Relaxed structures from a DFT study of the aqueous cleavage of the Si-N bond of SiCl(OH)2-NHSiH3 (a cluster model of nitride with leftover Cl) by water (helped by H3PO4); 3 further explicit waters

They can include metastable forms and fragments. Learned potentials proposed many of the starting structures.

The reactants' complex (1 Cl, 17 H, 1 N, 10 O, 1 P and 2 Si atoms, singlet), relaxed in B3LYP-D4 in a continuum of water:
32
pbc="F F F"
O 0.401 0.776 2.071
Si -1.199 0.698 1.729
O -1.596 -0.661 0.908
Cl -2.078 0.614 3.611
N -1.751 1.995 0.792
Si -2.884 2.017 -0.53
O -1.159 -2.916 2.173
O 1.601 0.402 -0.285
P 1.471 -0.975 -0.86
O 2.051 -2.092 0.073
O -0.038 -1.318 -1.187
O 2.23 -1.225 -2.19
O 1.372 -1.835 2.584
O 0.847 2.323 -2.144
O 1.93 0.597 -3.941
H 0.966 0.746 1.249
H -1.514 -1.548 1.381
H -1.356 2.906 1.033
H -3.449 3.383 -0.626
H -2.232 1.686 -1.826
H -3.961 1.029 -0.289
H -1.12 -3.669 1.563
H -0.223 -2.724 2.408
H 1.045 1.714 -1.394
H 1.824 -2.008 1.057
H -0.682 -1.061 -0.468
H 2.04 -2.015 3.265
H 1.135 -0.886 2.667
H -0.116 2.284 -2.249
H 1.543 1.325 -3.384
H 2.127 -0.5 -2.923
H 2.778 0.938 -4.266

The products' complex (1 Cl, 17 H, 1 N, 10 O, 1 P and 2 Si atoms, singlet), relaxed in B3LYP-D4 in a continuum of water:
32
pbc="F F F"
O -1.222 -0.841 -1.326
Si -2.12 -1.721 -0.297
O -2.017 -1.253 1.247
Cl -1.505 -3.702 -0.465
N -0.407 1.643 -0.023
Si -0.085 3.243 -0.817
O 1.267 -1.546 -1.803
O 2.687 -1.174 2.877
P 1.591 -0.932 1.731
O 1.823 0.388 1.035
O 1.886 -2.135 0.728
O 0.265 -1.11 2.415
O -2.499 1.434 1.889
O 2.907 0.517 -1.452
O -3.7 -1.584 -0.662
H -0.291 -1.126 -1.565
H -1.106 -1.22 1.7
H -1.155 1.697 0.71
H -1.355 3.665 -1.437
H 0.977 3.009 -1.814
H 0.346 4.154 0.26
H -0.73 0.91 -0.684
H 1.489 -2.162 -2.519
H 3.605 -1.059 2.579
H 2.571 0.555 -0.52
H 1.638 -1.971 -0.226
H -2.522 0.465 1.732
H -3.353 1.763 1.57
H 1.886 -0.767 -1.877
H 2.669 1.369 -1.849
H 0.447 1.228 0.438
H -3.988 -1.735 -1.575

An intermediate (1 Cl, 17 H, 1 N, 10 O, 1 P and 2 Si atoms, singlet), relaxed in B3LYP-D4 in a continuum of water:
32
pbc="F F F"
O -3.731 -1.741 -0.216
Si -2.303 -1.488 0.57
O -1.005 -2.496 0.298
Cl -3.008 -2.883 2.338
N -1.747 -0.339 -0.849
Si -2.432 1.345 -0.887
O 1.901 2.63 -1.081
O 1.446 -2.206 -0.647
P 2.146 -0.811 -0.466
O 2.286 -0.499 1.065
O 3.472 -0.814 -1.133
O 1.098 0.211 -1.046
O -2.112 -0.227 1.638
O 0.401 0.851 2.17
O 4.413 1.748 -1.588
H -4.365 -2.316 0.238
H -0.969 -3.278 0.872
H -1.96 -0.817 -1.735
H -2.371 1.782 -2.298
H -1.565 2.177 -0.036
H -3.824 1.298 -0.408
H 1.839 3.046 -0.207
H 0.513 -2.286 -0.286
H -0.714 -0.238 -0.857
H 1.512 0.003 1.51
H 5.094 1.961 -0.932
H -2.421 -0.395 2.541
H 4.18 0.803 -1.42
H 0.476 0.832 3.137
H -0.492 0.488 1.973
H 2.868 2.452 -1.225
H 1.375 1.205 -1.033

An intermediate (1 Cl, 17 H, 1 N, 10 O, 1 P and 2 Si atoms, singlet), relaxed in B3LYP-D4 in a continuum of water:
32
pbc="F F F"
O 0.716 -1.72 0.736
Si -0.936 -1.596 0.583
O -1.893 -1.786 1.912
Cl -1.006 -3.967 0.202
N -1.587 -1.318 -1.016
Si -2.993 -0.292 -1.314
O -0.114 1.175 3.088
O 1.271 2.002 -3.22
P 1.117 1.057 -1.966
O 0.45 -0.26 -2.495
O 0.346 1.648 -0.829
O 2.615 0.784 -1.648
O 2.896 -0.096 0.747
O 1.785 2.355 1.557
O -0.906 0.179 0.895
H 1.056 -2.62 0.619
H -2.13 -2.703 2.116
H -1.669 -2.195 -1.537
H -2.572 1.113 -1.505
H -3.627 -0.795 -2.554
H -3.963 -0.355 -0.195
H 0.604 1.713 2.656
H -0.728 1.815 3.479
H 0.443 2.207 -3.689
H -0.309 -0.652 -1.936
H 1.272 2.349 0.723
H 3.683 -0.623 0.956
H 2.117 -0.703 0.828
H 2.796 0.419 -0.706
H 2.355 1.565 1.449
H -0.667 0.538 1.833
H -0.421 0.766 0.229
